Relaxed structures: Fm-3m NaBr(100) on Immm CsS(101)

9 cells of NaBr(100) on 4 of CsS(101), with [01-2] along [11-1]; the film is strained by +1.0% and −4.6% in the plane and +0.9% along its normal. The learned potential PET-MAD placed the film on the substrate, for up to three pairs of terminations. DFT then relaxed up to 6 Å on each side of the interface, with the rest of the substrate held and the rest of the film rigid, and the same atoms of each slab alone.

The interface (63 Br, 40 Cs, 63 Na and 40 S atoms), relaxed in r2SCAN+rVV10:
206
Lattice="12.6108 0 0 -4.0872 11.9301 0 0 0 56" pbc="T T F"
Cs -0.369 4.771 7.507
Cs 5.936 4.771 7.507
Cs -2.413 10.736 7.507
Cs 3.893 10.736 7.507
S 1.467 2.15 8.626
S 7.773 2.15 8.626
S 2.705 3.867 8.611
S 9.01 3.867 8.611
S -0.577 8.115 8.626
S 5.729 8.115 8.626
S 0.661 9.832 8.611
S 6.966 9.832 8.611
Cs 4.609 1.216 9.778
Cs 10.915 1.216 9.778
Cs 2.565 7.181 9.778
Cs 8.871 7.181 9.778
Cs 1.7 3.295 11.874
Cs 8.006 3.295 11.874
Cs -0.343 9.26 11.874
Cs 5.962 9.26 11.874
S 3.603 0.637 13.057
S 9.909 0.637 13.057
S 4.827 2.35 13.057
S 11.132 2.35 13.057
S 1.56 6.602 13.057
S 7.865 6.602 13.057
S 2.783 8.315 13.057
S 9.089 8.315 13.057
Cs -1.615 5.659 14.232
Cs 4.69 5.659 14.232
Cs -3.659 11.624 14.232
Cs 2.646 11.624 14.232
Cs 3.785 1.801 16.325
Cs 10.09 1.801 16.325
Cs 1.741 7.766 16.325
Cs 8.047 7.766 16.325
S 0.61 0.858 17.501
S 6.915 0.858 17.501
S 3.648 5.11 17.501
S 9.953 5.11 17.501
S -1.434 6.823 17.501
S 4.872 6.823 17.501
S 1.604 11.075 17.501
S 7.91 11.075 17.501
Cs 0.473 4.167 18.676
Cs 6.778 4.167 18.676
Cs -1.571 10.132 18.676
Cs 4.735 10.132 18.676
Cs 5.873 0.309 20.769
Cs 12.178 0.309 20.769
Cs 3.83 6.274 20.769
Cs 10.135 6.274 20.769
S -0.569 3.618 21.945
S 5.736 3.618 21.945
S 0.655 5.331 21.945
S 6.96 5.331 21.945
S -2.613 9.583 21.945
S 3.693 9.583 21.945
S -1.389 11.296 21.945
S 4.916 11.296 21.945
Cs 2.57 2.668 23.044
Cs 6.843 8.632 23.05
Cs 8.867 2.676 23.164
Cs 0.493 8.654 23.207
Cs -0.397 4.713 25.241
Cs 3.938 10.737 25.247
Cs 6.001 4.721 25.26
Cs -2.391 10.667 25.267
S 1.562 2.007 26.235
S 2.696 3.778 26.303
S 5.841 8.049 26.266
S 7.071 9.754 26.297
S 7.855 2.102 26.455
S 9.136 3.776 26.458
S -0.492 8.021 26.56
S 0.733 9.75 26.589
Cs 2.753 7.018 26.927
Cs 11.014 1.101 27.334
Cs 4.665 1.222 27.291
Cs 8.842 7.097 27.517
Na -0.05 8.897 29.267
Br -2.583 10.11 30.294
Br 3.902 3.461 30.449
Br -1.26 6.187 30.381
Br 2.456 7.482 30.428
Br 9.043 0.818 30.497
Br 0.06 2.142 30.497
Na 10.123 3.574 30.508
Na 1.293 4.777 30.539
Br 7.597 4.928 30.459
Br 1.147 11.51 30.476
Na 6.531 2.217 30.625
Br 6.276 8.761 30.559
Na 3.69 10.117 30.625
Na 2.619 0.84 30.671
Na 5.028 6.163 30.651
Na 7.48 11.343 30.723
Na 8.869 7.541 30.914
Br 2.658 0.856 33.536
Na 9.001 0.854 33.515
Na 0.092 2.188 33.517
Br 6.431 2.168 33.525
Na 3.87 3.488 33.497
Br 10.161 3.53 33.484
Br 1.318 4.813 33.482
Na 7.598 4.829 33.522
Br 5.032 6.15 33.54
Na -1.204 6.186 33.455
Na 2.453 7.498 33.484
Br -0.057 8.806 33.539
Na 6.233 8.794 33.545
Na -2.548 10.117 33.501
Br 3.702 10.136 33.527
Na 1.123 11.42 33.481
Br 8.811 7.48 33.648
Br 7.479 11.433 33.564
Na 2.672 0.85 36.498
Br 8.977 0.85 36.498
Br 0.116 2.176 36.498
Na 6.421 2.176 36.498
Br 3.865 3.501 36.498
Na 10.171 3.501 36.498
Na 1.309 4.827 36.498
Br 7.615 4.827 36.498
Br -1.246 6.152 36.498
Na 5.059 6.152 36.498
Br 2.503 7.478 36.498
Na 8.808 7.478 36.498
Na -0.053 8.803 36.498
Br 6.252 8.803 36.498
Br -2.609 10.129 36.498
Na 3.696 10.129 36.498
Br 1.141 11.455 36.498
Na 7.446 11.455 36.498
Br 2.672 0.85 39.468
Na 8.977 0.85 39.468
Na 0.116 2.176 39.468
Br 6.421 2.176 39.468
Na 3.865 3.501 39.468
Br 10.171 3.501 39.468
Br 1.309 4.827 39.468
Na 7.615 4.827 39.468
Na -1.246 6.152 39.468
Br 5.059 6.152 39.468
Na 2.503 7.478 39.468
Br 8.808 7.478 39.468
Br -0.053 8.803 39.468
Na 6.252 8.803 39.468
Na -2.609 10.129 39.468
Br 3.696 10.129 39.468
Na 1.141 11.455 39.468
Br 7.446 11.455 39.468
Na 2.672 0.85 42.438
Br 8.977 0.85 42.438
Br 0.116 2.176 42.438
Na 6.421 2.176 42.438
Br 3.865 3.501 42.438
Na 10.171 3.501 42.438
Na 1.309 4.827 42.438
Br 7.615 4.827 42.438
Br -1.246 6.152 42.438
Na 5.059 6.152 42.438
Br 2.503 7.478 42.438
Na 8.808 7.478 42.438
Na -0.053 8.803 42.438
Br 6.252 8.803 42.438
Br -2.609 10.129 42.438
Na 3.696 10.129 42.438
Br 1.141 11.455 42.438
Na 7.446 11.455 42.438
Br 2.675 0.846 45.389
Na 8.987 0.851 45.427
Na 0.126 2.176 45.427
Br 6.425 2.172 45.389
Na 3.875 3.502 45.427
Br 10.174 3.497 45.389
Br 1.313 4.823 45.389
Na 7.625 4.828 45.427
Br 5.062 6.148 45.389
Na -1.237 6.153 45.427
Na 2.513 7.479 45.427
Br 8.812 7.474 45.389
Br -0.049 8.8 45.389
Na 6.262 8.804 45.427
Na -2.599 10.13 45.427
Br 3.7 10.125 45.389
Na 1.151 11.456 45.427
Br 7.449 11.451 45.389
Na 2.678 0.846 48.303
Na 6.427 2.172 48.303
Na 10.177 3.497 48.303
Na 1.315 4.823 48.303
Na 5.065 6.148 48.303
Na 8.815 7.474 48.303
Na -0.047 8.8 48.303
Na 3.703 10.125 48.303
Na 7.452 11.451 48.303
Br 8.982 0.844 48.445
Br 0.121 2.17 48.445
Br 3.87 3.495 48.445
Br 7.62 4.821 48.445
Br -1.242 6.146 48.445
Br 2.508 7.472 48.445
Br 6.257 8.798 48.445
Br -2.604 10.123 48.445
Br 1.145 11.449 48.445

The strained slab of Fm-3m NaBr(100) alone (63 Br and 63 Na atoms), relaxed in r2SCAN+rVV10:
126
Lattice="12.6108 0 0 -4.0872 11.9301 0 0 0 32" pbc="T T F"
Br 8.971 0.843 7.027
Br 0.109 2.167 7.028
Br 3.859 3.494 7.028
Br 7.609 4.818 7.027
Br -1.254 6.145 7.026
Br 2.495 7.469 7.027
Br 6.247 8.795 7.029
Br -2.615 10.121 7.027
Br 1.135 11.446 7.029
Na 2.667 0.845 7.17
Na 6.415 2.169 7.174
Na 10.166 3.495 7.172
Na 1.303 4.819 7.173
Na 5.054 6.144 7.172
Na 8.803 7.472 7.174
Na -0.059 8.796 7.173
Na 3.692 10.122 7.17
Na 7.44 11.447 7.176
Na 8.968 0.845 10.032
Na 0.105 2.169 10.034
Na 3.855 3.495 10.035
Na 7.606 4.822 10.031
Na -1.257 6.146 10.033
Na 2.494 7.472 10.032
Na 6.243 8.796 10.038
Na -2.62 10.123 10.031
Na 1.13 11.449 10.032
Br 2.66 0.843 10.075
Br 6.41 2.17 10.079
Br 10.16 3.495 10.076
Br 1.299 4.82 10.076
Br 5.049 6.145 10.076
Br 8.798 7.472 10.076
Br -0.064 8.796 10.079
Br 3.686 10.123 10.076
Br 7.434 11.448 10.079
Na 2.658 0.849 13.027
Br 8.964 0.849 13.027
Br 0.102 2.174 13.027
Na 6.408 2.174 13.027
Br 3.852 3.5 13.027
Na 10.157 3.5 13.027
Na 1.296 4.825 13.027
Br 7.601 4.825 13.027
Br -1.26 6.151 13.027
Na 5.045 6.151 13.027
Br 2.49 7.476 13.027
Na 8.795 7.476 13.027
Na -0.066 8.802 13.027
Br 6.239 8.802 13.027
Br -2.622 10.127 13.027
Na 3.683 10.127 13.027
Br 1.127 11.453 13.027
Na 7.433 11.453 13.027
Br 2.658 0.849 15.997
Na 8.964 0.849 15.997
Na 0.102 2.174 15.997
Br 6.408 2.174 15.997
Na 3.852 3.5 15.997
Br 10.157 3.5 15.997
Br 1.296 4.825 15.997
Na 7.601 4.825 15.997
Na -1.26 6.151 15.997
Br 5.045 6.151 15.997
Na 2.49 7.476 15.997
Br 8.795 7.476 15.997
Br -0.066 8.802 15.997
Na 6.239 8.802 15.997
Na -2.622 10.127 15.997
Br 3.683 10.127 15.997
Na 1.127 11.453 15.997
Br 7.433 11.453 15.997
Na 2.658 0.849 18.967
Br 8.964 0.849 18.967
Br 0.102 2.174 18.967
Na 6.408 2.174 18.967
Br 3.852 3.5 18.967
Na 10.157 3.5 18.967
Na 1.296 4.825 18.967
Br 7.601 4.825 18.967
Br -1.26 6.151 18.967
Na 5.045 6.151 18.967
Br 2.49 7.476 18.967
Na 8.795 7.476 18.967
Na -0.066 8.802 18.967
Br 6.239 8.802 18.967
Br -2.622 10.127 18.967
Na 3.683 10.127 18.967
Br 1.127 11.453 18.967
Na 7.433 11.453 18.967
Br 2.662 0.845 21.918
Br 6.411 2.17 21.918
Br 10.161 3.496 21.918
Br 1.3 4.821 21.918
Br 5.049 6.147 21.918
Br 8.799 7.473 21.918
Br -0.063 8.798 21.918
Br 3.687 10.124 21.918
Br 7.436 11.449 21.918
Na 8.974 0.849 21.956
Na 0.112 2.175 21.956
Na 3.862 3.501 21.956
Na 7.611 4.826 21.956
Na -1.25 6.152 21.956
Na 2.499 7.477 21.956
Na 6.249 8.803 21.956
Na -2.612 10.128 21.956
Na 1.137 11.454 21.956
Na 2.664 0.845 24.832
Na 6.414 2.17 24.832
Na 10.164 3.496 24.832
Na 1.302 4.821 24.832
Na 5.052 6.147 24.832
Na 8.801 7.472 24.832
Na -0.06 8.798 24.832
Na 3.689 10.123 24.832
Na 7.439 11.449 24.832
Br 8.969 0.843 24.974
Br 0.107 2.168 24.974
Br 3.857 3.494 24.974
Br 7.606 4.819 24.974
Br -1.255 6.145 24.974
Br 2.494 7.47 24.974
Br 6.244 8.796 24.974
Br -2.617 10.122 24.974
Br 1.132 11.447 24.974
